Relaxed surfaces of YMoB4 (Pbam)

Miller indices refer to the conventional cell with roughly a = 6.0 Å, b = 11.7 Å, c = 3.6 Å. A slab's termination, or an adsorbate's site, needn't be the most stable one. Unless it was free, the lattice is the bulk crystal's, which may come from another functional.

A (061) slab (96 B, 24 Mo and 24 Y atoms), relaxed in r2SCAN+rVV10:
144
Lattice="6.0166 0 0 0 24.6108 0 0 0 25.1966" pbc="T T F"
Y 5.272 4.729 7.665
Y 3.753 17.035 7.665
B 3.632 6.812 7.859
B 5.393 19.117 7.859
B 2.941 2.969 8.13
B 0.068 15.275 8.13
B 1.266 2.991 8.165
B 1.742 15.296 8.165
Mo 2.218 5.06 8.276
B 0.752 6.721 8.255
Mo 0.791 17.365 8.276
B 2.257 19.026 8.255
Mo 3.773 8.96 8.528
Mo 5.252 21.266 8.528
B 5.227 7.242 8.627
B 3.797 19.548 8.627
B 2.25 7.317 8.773
B 2.947 11.031 8.806
B 4.63 11.033 8.793
B 0.758 19.622 8.773
B 0.061 23.337 8.806
B 4.394 23.338 8.793
Y 0.761 9.497 9.056
Y 2.248 21.802 9.056
Y 5.256 1.351 9.226
Y 3.769 13.656 9.226
B 3.715 3.678 9.511
B 5.31 15.983 9.511
B 0.772 3.771 9.704
B 5.865 11.897 9.7
B 2.236 16.077 9.704
B 3.16 24.203 9.7
B 1.721 11.913 9.761
B 1.287 24.219 9.761
Mo 2.23 1.782 9.865
Mo 0.778 14.087 9.865
Mo 3.779 6.051 10.014
Mo 5.246 18.357 10.014
B 5.204 4.1 10.331
B 4.728 8.133 10.341
B 3.821 16.405 10.331
B 4.297 20.438 10.341
B 2.803 8.119 10.395
B 0.205 20.425 10.395
B 2.31 4.224 10.471
B 0.698 16.529 10.471
Y 0.762 6.33 10.824
Y 2.247 18.635 10.824
B 3.694 0.434 11.199
Y 3.751 10.557 11.204
B 5.331 12.74 11.199
Y 5.274 22.862 11.204
B 0.805 0.52 11.327
B 2.204 12.826 11.327
Mo 3.748 2.756 11.632
B 1.694 8.779 11.635
B 5.86 8.769 11.563
Mo 5.277 15.062 11.632
B 1.314 21.084 11.635
B 3.165 21.075 11.563
Mo 0.761 10.948 11.751
Mo 2.247 23.254 11.751
B 4.715 4.934 11.916
B 4.31 17.24 11.916
B 5.197 0.884 11.982
B 2.84 4.975 11.988
B 3.827 13.189 11.982
B 0.168 17.28 11.988
B 2.319 0.971 12.141
B 0.689 13.277 12.141
Y 0.756 3.118 12.333
Y 2.253 15.423 12.333
Y 3.764 7.421 12.863
Y 5.261 19.727 12.863
B 5.327 9.568 13.055
B 3.698 21.873 13.055
B 5.849 5.565 13.209
B 2.189 9.656 13.214
B 3.176 17.87 13.209
B 0.819 21.961 13.214
B 1.706 5.605 13.281
B 1.302 17.911 13.281
Mo 5.256 11.896 13.446
Mo 3.769 24.202 13.446
B 2.852 1.77 13.633
B 4.702 1.761 13.562
Mo 0.74 7.783 13.565
B 0.157 14.075 13.633
B 4.323 14.066 13.562
Mo 2.269 20.088 13.565
B 3.813 10.019 13.869
B 5.212 22.325 13.869
B 0.685 10.105 13.998
Y 2.265 12.288 13.993
B 2.323 22.411 13.998
Y 0.743 24.593 13.993
Y 3.77 4.21 14.373
Y 5.255 16.515 14.373
B 5.319 6.315 14.726
B 3.706 18.621 14.726
B 5.811 2.42 14.801
B 3.214 14.725 14.801
B 1.72 2.407 14.855
B 2.195 6.44 14.865
B 1.288 14.712 14.855
B 0.813 18.745 14.865
Mo 0.771 4.488 15.182
Mo 2.238 16.793 15.182
Mo 5.239 8.758 15.331
Mo 3.786 21.063 15.331
B 4.296 10.931 15.435
B 4.729 23.237 15.435
B 3.781 6.768 15.492
B 0.152 10.948 15.497
B 5.244 19.073 15.492
B 2.857 23.253 15.497
B 0.707 6.862 15.686
B 2.301 19.167 15.686
Y 2.248 9.189 15.971
Y 0.76 21.494 15.971
Y 3.769 1.042 16.141
Y 5.256 13.348 16.141
B 5.259 3.222 16.424
B 1.386 11.812 16.403
B 3.07 11.813 16.39
B 3.766 15.528 16.424
B 1.622 24.118 16.403
B 5.955 24.119 16.39
B 2.219 3.297 16.57
B 0.789 15.603 16.57
Mo 0.764 1.579 16.669
Mo 2.244 13.885 16.669
B 3.76 3.819 16.941
Mo 5.226 5.48 16.921
B 5.265 16.124 16.941
Mo 3.799 17.785 16.921
B 4.275 7.548 17.032
B 4.75 19.854 17.032
B 5.949 7.57 17.066
B 3.076 19.876 17.066
B 0.624 3.728 17.337
B 2.385 16.033 17.337
Y 2.264 5.81 17.532
Y 0.745 18.116 17.532
